Relaxed structures: Zr2NiCu3Si4

In Zr2NiCu3Si4, one Cu atom in 12 (site 1 of 3) was replaced by Pd or Ag. All runs used one cell of 40 atoms, in which the atoms and the lattice relaxed.

Zr2NiCu3Si4 (P-4m2), relaxed in r2SCAN:
{"group": "P-4m2", "cell": {"a": 3.745, "c": 10.014}, "sites": [["Cu", "1b", 0.5, 0.5, 0], ["Cu", "1c", 0.5, 0.5, 0.5], ["Cu", "1d", 0, 0, 0.5], ["Ni", "1a", 0, 0, 0], ["Si", "2g", 0, 0.5, 0.6403], ["Si", "2g", 0, 0.5, 0.87], ["Zr", "2g", 0, 0.5, 0.2475]]}

Zr2NiCu3Si4 (P-4m2), relaxed in PBEsol:
{"group": "P-4m2", "cell": {"a": 3.722, "c": 9.999}, "sites": [["Cu", "1b", 0.5, 0.5, 0], ["Cu", "1c", 0.5, 0.5, 0.5], ["Cu", "1d", 0, 0, 0.5], ["Ni", "1a", 0, 0, 0], ["Si", "2g", 0, 0.5, 0.6403], ["Si", "2g", 0, 0.5, 0.8695], ["Zr", "2g", 0, 0.5, 0.2481]]}

Zr2NiCu3Si4 (P-4m2), relaxed in HSE12s:
{"group": "P-4m2", "cell": {"a": 3.742, "c": 10.059}, "sites": [["Cu", "1b", 0.5, 0.5, 0], ["Cu", "1c", 0.5, 0.5, 0.5], ["Cu", "1d", 0, 0, 0.5], ["Ni", "1a", 0, 0, 0], ["Si", "2g", 0, 0.5, 0.643], ["Si", "2g", 0, 0.5, 0.8705], ["Zr", "2g", 0, 0.5, 0.2459]]}

Zr2NiCu3Si4 (P-4m2), relaxed in HSE06:
{"group": "P-4m2", "cell": {"a": 3.745, "c": 10.05}, "sites": [["Cu", "1b", 0.5, 0.5, 0], ["Cu", "1c", 0.5, 0.5, 0.5], ["Cu", "1d", 0, 0, 0.5], ["Ni", "1a", 0, 0, 0], ["Si", "2g", 0, 0.5, 0.6421], ["Si", "2g", 0, 0.5, 0.8702], ["Zr", "2g", 0, 0.5, 0.2467]]}

Pd substituting for Cu (site 1 of 3) in Zr2NiCu3Si4 (P-4m2), 1 in 12, relaxed in r2SCAN:
{"group": "I-4m2", "cell": {"a": 7.512, "c": 20.076}, "sites": [["Cu", "2b", 0, 0, 0.5], ["Cu", "2c", 0, 0.5, 0.25], ["Cu", "2d", 0, 0.5, 0.75], ["Cu", "4e", 0, 0, 0.2497], ["Cu", "4f", 0, 0.5, 0.5013], ["Cu", "8h", 0.2498, 0.2502, 0.25], ["Ni", "8g", 0.2467, 0.2467, 0.5], ["Pd", "2a", 0, 0, 0], ["Si", "8i", 0, 0.249, 0.5656], ["Si", "8i", 0, 0.2499, 0.6803], ["Si", "8i", 0, 0.2501, 0.18], ["Si", "8i", 0, 0.2551, 0.0656], ["Zr", "8i", 0, 0.2499, 0.3756], ["Zr", "8i", 0, 0.252, 0.875]]}

Pd substituting for Cu (site 1 of 3) in Zr2NiCu3Si4 (P-4m2), 1 in 12, relaxed in PBEsol:
{"group": "I-4m2", "cell": {"a": 7.466, "c": 20.039}, "sites": [["Cu", "2b", 0, 0, 0.5], ["Cu", "2c", 0, 0.5, 0.25], ["Cu", "2d", 0, 0.5, 0.75], ["Cu", "4e", 0, 0, 0.2498], ["Cu", "4f", 0, 0.5, 0.5015], ["Cu", "8h", 0.2498, 0.2502, 0.25], ["Ni", "8g", 0.2469, 0.2469, 0.5], ["Pd", "2a", 0, 0, 0], ["Si", "8i", 0, 0.2488, 0.5659], ["Si", "8i", 0, 0.2499, 0.6803], ["Si", "8i", 0, 0.2501, 0.18], ["Si", "8i", 0, 0.2554, 0.0658], ["Zr", "8i", 0, 0.2498, 0.3752], ["Zr", "8i", 0, 0.2518, 0.8748]]}

Pd substituting for Cu (site 1 of 3) in Zr2NiCu3Si4 (P-4m2), 1 in 12, relaxed in HSE06:
{"group": "I-4m2", "cell": {"a": 7.508, "c": 20.148}, "sites": [["Cu", "2b", 0, 0, 0.5], ["Cu", "2c", 0, 0.5, 0.25], ["Cu", "2d", 0, 0.5, 0.75], ["Cu", "4e", 0, 0, 0.2496], ["Cu", "4f", 0, 0.5, 0.5012], ["Cu", "8h", 0.2497, 0.2503, 0.25], ["Ni", "8g", 0.2464, 0.2464, 0.5], ["Pd", "2a", 0, 0, 0], ["Si", "8i", 0, 0.249, 0.5655], ["Si", "8i", 0, 0.2498, 0.6794], ["Si", "8i", 0, 0.2502, 0.1789], ["Si", "8i", 0, 0.2541, 0.0652], ["Zr", "8i", 0, 0.2501, 0.3761], ["Zr", "8i", 0, 0.2519, 0.8755]]}

Ag substituting for Cu (site 1 of 3) in Zr2NiCu3Si4 (P-4m2), 1 in 12, relaxed in r2SCAN:
{"group": "I-4m2", "cell": {"a": 7.512, "c": 20.151}, "sites": [["Ag", "2a", 0, 0, 0], ["Cu", "2b", 0, 0, 0.5], ["Cu", "2c", 0, 0.5, 0.25], ["Cu", "2d", 0, 0.5, 0.75], ["Cu", "4e", 0, 0, 0.2503], ["Cu", "4f", 0, 0.5, 0.5026], ["Cu", "8h", 0.2497, 0.2503, 0.75], ["Ni", "8g", 0.247, 0.247, 0.5], ["Si", "8i", 0, 0.2485, 0.5659], ["Si", "8i", 0, 0.2497, 0.1808], ["Si", "8i", 0, 0.2503, 0.6802], ["Si", "8i", 0, 0.2615, 0.0672], ["Zr", "8i", 0, 0.249, 0.3752], ["Zr", "8i", 0, 0.2513, 0.8745]]}

Ag substituting for Cu (site 1 of 3) in Zr2NiCu3Si4 (P-4m2), 1 in 12, relaxed in PBEsol:
{"group": "I-4m2", "cell": {"a": 7.464, "c": 20.12}, "sites": [["Ag", "2a", 0, 0, 0], ["Cu", "2b", 0, 0, 0.5], ["Cu", "2c", 0, 0.5, 0.25], ["Cu", "2d", 0, 0.5, 0.75], ["Cu", "4e", 0, 0, 0.2503], ["Cu", "4f", 0, 0.5, 0.5029], ["Cu", "8h", 0.2498, 0.2502, 0.75], ["Ni", "8g", 0.247, 0.247, 0.5], ["Si", "8i", 0, 0.2483, 0.5662], ["Si", "8i", 0, 0.2496, 0.1807], ["Si", "8i", 0, 0.2504, 0.6803], ["Si", "8i", 0, 0.2618, 0.0673], ["Zr", "8i", 0, 0.2491, 0.3749], ["Zr", "8i", 0, 0.2511, 0.8744]]}

Ag substituting for Cu (site 1 of 3) in Zr2NiCu3Si4 (P-4m2), 1 in 12, relaxed in HSE12s:
{"group": "I-4m2", "cell": {"a": 7.502, "c": 20.246}, "sites": [["Ag", "2a", 0, 0, 0], ["Cu", "2b", 0, 0, 0.5], ["Cu", "2c", 0, 0.5, 0.25], ["Cu", "2d", 0, 0.5, 0.75], ["Cu", "4e", 0, 0, 0.2503], ["Cu", "4f", 0, 0.5, 0.5024], ["Cu", "8h", 0.2497, 0.2503, 0.75], ["Ni", "8g", 0.247, 0.247, 0.5], ["Si", "8i", 0, 0.2486, 0.5656], ["Si", "8i", 0, 0.2497, 0.1794], ["Si", "8i", 0, 0.2504, 0.6788], ["Si", "8i", 0, 0.2609, 0.0669], ["Zr", "8i", 0, 0.2492, 0.3761], ["Zr", "8i", 0, 0.2512, 0.8754]]}

Ag substituting for Cu (site 1 of 3) in Zr2NiCu3Si4 (P-4m2), 1 in 12, relaxed in HSE06:
{"group": "I-4m2", "cell": {"a": 7.509, "c": 20.223}, "sites": [["Ag", "2a", 0, 0, 0], ["Cu", "2b", 0, 0, 0.5], ["Cu", "2c", 0, 0.5, 0.25], ["Cu", "2d", 0, 0.5, 0.75], ["Cu", "4e", 0, 0, 0.2503], ["Cu", "4f", 0, 0.5, 0.5025], ["Cu", "8h", 0.2498, 0.2502, 0.75], ["Ni", "8g", 0.247, 0.247, 0.5], ["Si", "8i", 0, 0.2485, 0.5658], ["Si", "8i", 0, 0.2497, 0.1798], ["Si", "8i", 0, 0.2504, 0.6793], ["Si", "8i", 0, 0.261, 0.067], ["Zr", "8i", 0, 0.2492, 0.3757], ["Zr", "8i", 0, 0.2512, 0.875]]}
